Cs4Br3I (Cmmm)

Cs4Br3I was derived from Fr4Br3I (Cmmm; itself a constructed crystal) by replacing Fr by Cs.

Our DFT code relaxed the cell in r2SCAN, with our DFT code's soft PAW datasets, plane waves to 500 eV, Gaussian smearing of 0.02 eV. That geometry also served for G0W0@HSE06 (VASP). A copy was also relaxed with PBEsol (our DFT code).

Computing times, on virtual CPUs of a shared Intel Xeon server
Method | k-points | One run
r2SCAN (our DFT code) | 3×3×5 | 58 s on 1 CPU
PBEsol (our DFT code) | 3×3×5 | 36 s on 1 CPU
r2SCAN+SOC (our DFT code) | 3×3×5 | 88 s on 2 CPUs
LC-ωPBE (our DFT code) | 2×2×3 | 2.5 min on 1 CPU
HSE06 (VASP) | 2×2×3 | not given
G0W0@HSE06 (VASP) | 2×2×3 | not given
evGW@r2SCAN (VASP) | 2×2×3 | not given
One run is the wall time to compute the 8-atom cell from scratch, at fixed geometry with those k-points, plus any analysis of its bands, orbitals and charges, which differs between methods. Semilocal runs correct the energies, forces and stresses of LC-ωPBE (our DFT code) and HSE06 (VASP) for a coarse k-mesh, and a single run's time leaves them out.

The G0W0@HSE06 gap is rough, as its basis and k-mesh aren't fully converged. Spin-orbit coupling is left out of the properties listed below, though the crystal holds I. The formation energy's elemental references include the Br2 molecule and the I2 molecule.

The crystal is orthorhombic (Cmmm). Its primitive cell in extended XYZ format, in Å:
8
Lattice="5.261 -7.4398 0 5.261 7.4398 0 0 0 5.2587" pbc="T T T"
Br 0 0 2.629
Br 2.63 3.72 0
Br 2.63 -3.72 0
I 5.261 0 2.629
Cs 2.508 0 0
Cs 8.014 0 0
Cs 5.261 -3.803 2.629
Cs 5.261 3.803 2.629

At 0 K, r2SCAN finds a vibration that is very soft or unstable, though PBEsol in the program VASP finds no imaginary vibration at the zone centre.

Property | Method and value
Band gap (eV) | r2SCAN gives 4.55, G0W0@HSE06 gives 6.63, PBEsol gives 4.01
Formation energy (eV/atom) | r2SCAN gives −2.056, PBEsol gives −1.850
Volume per atom (Å³) | r2SCAN gives 51.46, PBEsol gives 48.82
Bulk modulus (GPa) | PBEsol gives 12

In r2SCAN the gap is direct; the valence edge is mainly I p. evGW@r2SCAN tends to overestimate gaps. The self-consistent evGW@r2SCAN in the program VASP gives a band gap of 7.18 eV. LC-ωPBE typically makes a semiconductor's gap 4.5 eV too wide. The hybrid LC-ωPBE in our DFT code disagrees on the band gap, giving 9.94 eV.